Relaxed structures: Rb2LiAlH6

One point defect at a time was put into Rb2LiAlH6: Li vacancy; F interstitial. The perfect cell has 60 atoms. Its lattice was held, and the atoms relaxed.

Rb2LiAlH6 (P-3m1), relaxed in PBEsol:
{"group": "P-3m1", "cell": {"a": 5.794, "c": 4.845}, "sites": [["Al", "1b", 0, 0, 0.5], ["H", "6i", 0.1405, 0.281, 0.2785], ["Li", "1a", 0, 0, 0], ["Rb", "2d", "1/3", "2/3", 0.7465]]}

A neutral Li vacancy in Rb2LiAlH6 (P-3m1), 60-atom cell, spin-polarized, relaxed in r2SCAN:
{"group": "P-31m", "cell": {"a": 10.171, "c": 9.741}, "sites": [["Al", "2e", 0, 0, 0.241], ["Al", "4h", "1/3", "2/3", 0.2497], ["H", "6k", 0, 0.1358, 0.6382], ["H", "6k", 0, 0.1453, 0.1511], ["H", "12l", 0.1955, 0.5294, 0.1399], ["H", "12l", 0.1961, 0.5288, 0.6405], ["Li", "1b", 0, 0, 0.5], ["Li", "2c", "1/3", "2/3", 0], ["Li", "2d", "1/3", "2/3", 0.5], ["Rb", "6k", 0, 0.3286, 0.8794], ["Rb", "6k", 0, 0.3332, 0.3752]]}

A neutral Li vacancy in Rb2LiAlH6 (P-3m1), 60-atom cell, spin-polarized, relaxed in PBEsol:
{"group": "P-31m", "cell": {"a": 10.036, "c": 9.69}, "sites": [["Al", "2e", 0, 0, 0.2401], ["Al", "4h", "1/3", "2/3", 0.2497], ["H", "6k", 0, 0.1386, 0.3622], ["H", "6k", 0, 0.1486, 0.8505], ["H", "12l", 0.1929, 0.5266, 0.8612], ["H", "12l", 0.1933, 0.5262, 0.3606], ["Li", "1b", 0, 0, 0.5], ["Li", "2c", "1/3", "2/3", 0], ["Li", "2d", "1/3", "2/3", 0.5], ["Rb", "6k", 0, 0.3283, 0.1217], ["Rb", "6k", 0, 0.3322, 0.6255]]}

A neutral F interstitial in Rb2LiAlH6 (P-3m1), 60-atom cell, spin-polarized, relaxed in r2SCAN:
61
Lattice="0 0 9.7408 0 10.1715 0 -8.8088 -5.0857 0" pbc="T T T"
Li -5.662 0.041 0.02
Li -8.763 5.07 0.038
Li -2.896 5.094 0.037
Rb -5.826 3.406 1.234
Rb -2.884 8.46 1.243
F -5.809 -1.433 1.32
H -7.021 0.722 1.385
H -4.588 0.737 1.429
H -1.171 0.691 1.421
H -8.766 3.672 1.414
H -2.891 3.682 1.421
H -7.559 5.778 1.42
H -4.106 5.785 1.41
H -1.677 5.779 1.422
Rb -8.786 -1.721 1.505
Al -5.823 0.04 2.46
Al -8.767 5.066 2.482
Al -2.902 5.088 2.481
H -7.033 -0.675 3.515
H -4.628 -0.677 3.52
H -5.833 1.414 3.528
H -7.552 4.375 3.548
H -4.116 4.39 3.547
H -2.9 6.49 3.544
H -8.768 -3.701 3.56
H -1.693 4.388 3.565
H -1.171 9.458 3.551
Rb -8.772 1.712 3.688
Rb -2.904 1.687 3.692
Rb -5.815 6.779 3.651
Li -5.849 -0.012 4.873
Li -8.76 5.078 4.918
Li -2.906 5.095 4.917
Rb -8.792 -1.71 6.058
Rb -5.829 3.43 6.129
Rb -2.864 8.463 6.13
H -5.802 -1.386 6.246
H -4.58 0.731 6.242
H -7.025 0.722 6.267
H -1.168 0.683 6.277
H -8.753 3.673 6.268
H -2.917 3.7 6.276
H -7.55 5.781 6.278
H -4.118 5.81 6.268
H -1.692 5.796 6.276
Al -5.74 0.049 7.299
Al -8.757 5.06 7.349
Al -2.922 5.111 7.348
H -8.768 -3.737 8.414
H -4.548 -0.679 8.393
H -5.778 1.422 8.427
H -7.539 4.355 8.414
H -4.143 4.419 8.415
H -1.734 4.413 8.407
H -2.915 6.517 8.416
H -1.158 9.43 8.412
H -7.592 -1.003 8.53
Rb -5.856 -3.348 8.599
Rb -8.756 1.66 8.551
Rb -2.799 1.752 8.564
H -8.294 -1.382 8.702

A neutral F interstitial in Rb2LiAlH6 (P-3m1), 60-atom cell, spin-polarized, relaxed in PBEsol:
61
Lattice="0 0 9.6904 0 10.0356 0 -8.6911 -5.0178 0" pbc="T T T"
Li -5.574 0.052 0.03
Li -8.643 5.006 0.037
Li -2.854 5.024 0.04
Rb -5.75 3.361 1.242
F -5.727 -1.431 1.31
Rb -2.836 8.345 1.252
H -6.945 0.73 1.365
H -4.498 0.747 1.425
H -1.179 0.695 1.398
H -8.649 3.595 1.394
H -2.852 3.603 1.403
H -7.434 5.712 1.399
H -4.073 5.716 1.391
H -1.63 5.713 1.406
Rb -8.671 -1.694 1.478
Al -5.747 0.044 2.454
Al -8.65 4.999 2.466
Al -2.865 5.017 2.469
H -8.652 -3.623 3.546
H -6.969 -0.675 3.507
H -4.549 -0.678 3.526
H -5.761 1.425 3.53
H -7.429 4.303 3.539
H -4.086 4.314 3.54
H -2.864 6.429 3.537
H -1.181 9.319 3.54
H -1.648 4.313 3.557
Rb -5.741 6.682 3.636
Rb -8.659 1.687 3.658
Rb -2.865 1.664 3.662
Li -5.785 -0.019 4.853
Li -8.646 5.01 4.888
Li -2.868 5.025 4.891
Rb -8.681 -1.689 6.03
Rb -5.755 3.38 6.105
Rb -2.831 8.349 6.106
H -5.742 -1.402 6.216
H -6.97 0.717 6.24
H -4.508 0.73 6.208
H -1.18 0.687 6.232
H -8.639 3.595 6.226
H -2.878 3.62 6.234
H -7.427 5.716 6.229
H -4.089 5.743 6.23
H -1.646 5.731 6.232
Al -5.672 0.045 7.268
Al -8.641 4.993 7.308
Al -2.881 5.04 7.311
H -8.646 -3.649 8.374
H -4.477 -0.691 8.364
H -5.717 1.422 8.404
H -7.414 4.284 8.379
H -4.105 4.342 8.385
H -1.673 4.337 8.37
H -2.874 6.455 8.385
H -1.167 9.295 8.38
Rb -5.775 -3.314 8.536
H -7.44 -0.961 8.456
Rb -8.641 1.642 8.499
Rb -2.758 1.729 8.516
H -8.17 -1.359 8.628
